Relaxed surfaces of Ti3Zn3N (Fd-3m)

Miller indices refer to the conventional cell with roughly a = 11.4 Å. A slab's termination, or an adsorbate's site, needn't be the most stable one. Unless it was free, the lattice is the bulk crystal's, which may come from another functional.

A (100) slab (8 N, 24 Ti and 24 Zn atoms), relaxed in RPBE with the first 28 atoms held:
56
Lattice="8.1986 0 0 0 8.1986 0 0 0 25.4658" pbc="T T F"
Zn 0.725 8.197 6.151
Zn 3.375 8.197 6.151
Ti 6.149 8.192 6.34
Zn 2.05 2.035 6.699
Zn 2.05 6.16 6.699
N 6.149 1.946 6.976
N 6.149 6.237 6.975
Zn 0.658 4.098 7.127
Zn 3.441 4.098 7.127
Ti 6.149 4.11 7.417
Ti 4.606 1.5 8.139
Ti 7.692 1.5 8.139
Ti 4.604 6.699 8.142
Ti 7.694 6.699 8.142
Ti 2.05 0 9.088
Zn 2.05 2.703 9.179
Zn 2.05 5.495 9.179
N 0 0 9.619
N 4.099 0 9.619
Zn 0 4.099 9.619
Zn 4.099 4.099 9.619
Zn 6.149 2.705 10.082
Zn 6.149 5.494 10.082
Ti 6.149 0 10.24
Ti 0.586 1.464 11.069
Ti 3.513 1.464 11.069
Ti 0.586 6.735 11.068
Ti 3.513 6.735 11.068
Ti 2.05 4.099 11.97
Zn 4.755 4.099 12.063
Zn 7.543 4.099 12.063
N 2.05 2.028 12.519
Zn 6.149 2.031 12.521
N 2.05 6.171 12.519
Zn 6.149 6.167 12.521
Zn 4.745 0 13.047
Zn 7.553 0 13.047
Ti 2.05 0 13.067
Ti 0.568 2.57 13.968
Ti 3.531 2.57 13.968
Ti 0.569 5.629 13.968
Ti 3.531 5.629 13.968
Ti 6.149 4.099 14.687
Zn 6.149 1.359 15.036
Zn 6.149 6.839 15.036
N 4.104 4.099 15.259
N 8.194 4.099 15.259
Zn 0.105 0 15.547
Zn 3.995 0 15.547
Ti 2.05 4.099 15.857
Zn 2.05 1.424 16.266
Zn 2.05 6.774 16.266
Ti 4.534 2.744 16.689
Ti 7.763 2.744 16.689
Ti 4.535 5.454 16.689
Ti 7.763 5.454 16.689

A (100) slab (8 N, 24 Ti and 24 Zn atoms), relaxed in RPBE with the first 28 atoms held:
56
Lattice="8.1986 0 0 0 8.1986 0 0 0 25.4658" pbc="T T F"
Ti 4.537 2.742 6.283
Ti 7.761 2.742 6.283
Ti 4.537 5.457 6.283
Ti 7.761 5.457 6.283
Zn 2.05 1.419 6.727
Zn 2.05 6.78 6.727
Ti 2.05 4.099 7.097
Zn 0.103 0 7.462
Zn 3.996 0 7.462
N 4.102 4.099 7.708
N 8.196 4.099 7.708
Zn 6.149 1.357 7.946
Zn 6.149 6.842 7.946
Ti 6.149 4.099 8.283
Ti 0.574 2.58 9.006
Ti 3.525 2.58 9.006
Ti 0.574 5.619 9.006
Ti 3.525 5.619 9.006
Ti 2.05 0 9.827
Zn 4.754 0 9.985
Zn 7.543 0 9.985
N 2.05 2.05 10.448
Zn 6.149 2.05 10.448
N 2.05 6.149 10.448
Zn 6.149 6.149 10.448
Zn 4.754 4.099 10.911
Zn 7.543 4.099 10.911
Ti 2.05 4.099 11.069
Ti 0.554 1.485 11.889
Ti 3.545 1.485 11.889
Ti 0.553 6.713 11.888
Ti 3.546 6.713 11.888
Ti 6.149 8.196 12.806
Zn 6.149 2.699 12.879
Zn 6.149 5.499 12.881
N 0.013 8.196 13.346
N 4.086 8.196 13.346
Zn 4.113 4.099 13.388
Zn 8.185 4.099 13.388
Zn 2.05 2.703 13.776
Zn 2.05 5.495 13.776
Ti 2.05 8.197 13.845
Ti 4.594 1.501 14.826
Ti 7.704 1.501 14.826
Ti 4.603 6.696 14.841
Ti 7.695 6.696 14.841
Ti 6.149 4.057 15.566
Zn 0.663 4.106 15.862
Zn 3.436 4.106 15.862
N 6.149 1.993 15.995
N 6.149 6.27 15.99
Zn 2.05 2.038 16.26
Zn 2.05 6.175 16.259
Ti 6.149 0.034 16.618
Zn 0.725 0.007 16.826
Zn 3.374 0.007 16.826

A (100) slab with O added as an adsorbate (8 N, 1 O, 24 Ti and 24 Zn atoms), relaxed in RPBE with the first 28 atoms held:
57
Lattice="0 8.1986 0 -8.1986 0 0 0 0 25.4658" pbc="T T F"
Zn -7.474 8.197 6.151
Zn -4.824 8.197 6.151
Ti -2.05 8.192 6.34
Zn -6.149 2.035 6.699
Zn -6.149 6.16 6.699
N -2.05 1.946 6.976
N -2.05 6.237 6.975
Zn -7.541 4.098 7.127
Zn -4.757 4.098 7.127
Ti -2.05 4.11 7.417
Ti -3.592 1.5 8.139
Ti -0.507 1.5 8.139
Ti -3.594 6.699 8.142
Ti -0.505 6.699 8.142
Ti -6.149 0 9.088
Zn -6.149 2.703 9.179
Zn -6.149 5.495 9.179
N -4.099 0 9.619
N 0 0 9.619
Zn -4.099 4.099 9.619
Zn 0 4.099 9.619
Zn -2.05 2.705 10.082
Zn -2.05 5.494 10.082
Ti -2.05 0 10.24
Ti -7.613 1.464 11.069
Ti -4.685 1.464 11.069
Ti -7.613 6.735 11.068
Ti -4.685 6.735 11.068
Ti -6.149 4.094 11.972
Zn -3.445 4.096 12.07
Zn -0.654 4.096 12.07
N -6.149 2.033 12.531
Zn -2.05 2.03 12.503
N -6.149 6.166 12.521
Zn -2.05 6.158 12.523
Zn -3.455 8.191 13.024
Zn -0.644 8.191 13.024
Ti -6.149 8.195 13.064
Ti -7.636 2.576 13.981
Ti -4.662 2.576 13.981
Ti -7.632 5.636 13.961
Ti -4.666 5.636 13.961
Ti -2.05 4.068 14.733
Zn -2.05 1.332 14.953
Zn -2.05 6.828 15.031
N -4.092 4.063 15.316
N -0.007 4.063 15.316
Zn -8.079 0.023 15.498
Zn -4.219 0.023 15.498
Ti -6.149 4.111 15.87
Zn -6.149 6.791 16.21
Zn -6.149 1.442 16.29
Ti -3.736 5.514 16.643
Ti -0.363 5.514 16.643
Ti -3.471 2.705 16.831
Ti -0.629 2.705 16.831
O -2.05 2.328 17.959

A (100) slab with O added as an adsorbate (8 N, 1 O, 24 Ti and 24 Zn atoms), relaxed in RPBE with the first 28 atoms held:
57
Lattice="0 8.1986 0 -8.1986 0 0 0 0 25.4658" pbc="T T F"
Zn -7.474 8.197 6.151
Zn -4.824 8.197 6.151
Ti -2.05 8.192 6.34
Zn -6.149 2.035 6.699
Zn -6.149 6.16 6.699
N -2.05 1.946 6.976
N -2.05 6.237 6.975
Zn -7.541 4.098 7.127
Zn -4.757 4.098 7.127
Ti -2.05 4.11 7.417
Ti -3.592 1.5 8.139
Ti -0.507 1.5 8.139
Ti -3.594 6.699 8.142
Ti -0.505 6.699 8.142
Ti -6.149 0 9.088
Zn -6.149 2.703 9.179
Zn -6.149 5.495 9.179
N -4.099 0 9.619
N 0 0 9.619
Zn -4.099 4.099 9.619
Zn 0 4.099 9.619
Zn -2.05 2.705 10.082
Zn -2.05 5.494 10.082
Ti -2.05 0 10.24
Ti -7.613 1.464 11.069
Ti -4.685 1.464 11.069
Ti -7.613 6.735 11.068
Ti -4.685 6.735 11.068
Ti -6.149 4.099 11.966
Zn -3.449 4.099 12.051
Zn -0.65 4.099 12.051
N -6.149 2.036 12.524
Zn -2.05 2.024 12.508
N -6.149 6.162 12.524
Zn -2.05 6.175 12.507
Ti -6.149 0 13.052
Zn -3.462 0 13.067
Zn -0.637 0 13.067
Ti -7.631 2.565 13.97
Ti -4.667 2.565 13.97
Ti -7.631 5.633 13.97
Ti -4.667 5.633 13.97
Ti -2.05 4.099 14.519
Zn -2.05 1.356 15.018
Zn -2.05 6.841 15.017
N -4.065 4.099 15.267
N -0.034 4.099 15.267
Zn -8.092 0 15.595
Zn -4.206 0 15.595
Ti -6.149 4.099 15.855
Zn -6.149 1.469 16.286
Zn -6.149 6.729 16.284
Ti -3.556 2.786 16.71
Ti -0.543 2.786 16.71
Ti -3.557 5.413 16.71
Ti -0.542 5.413 16.71
O -2.05 4.098 17.448
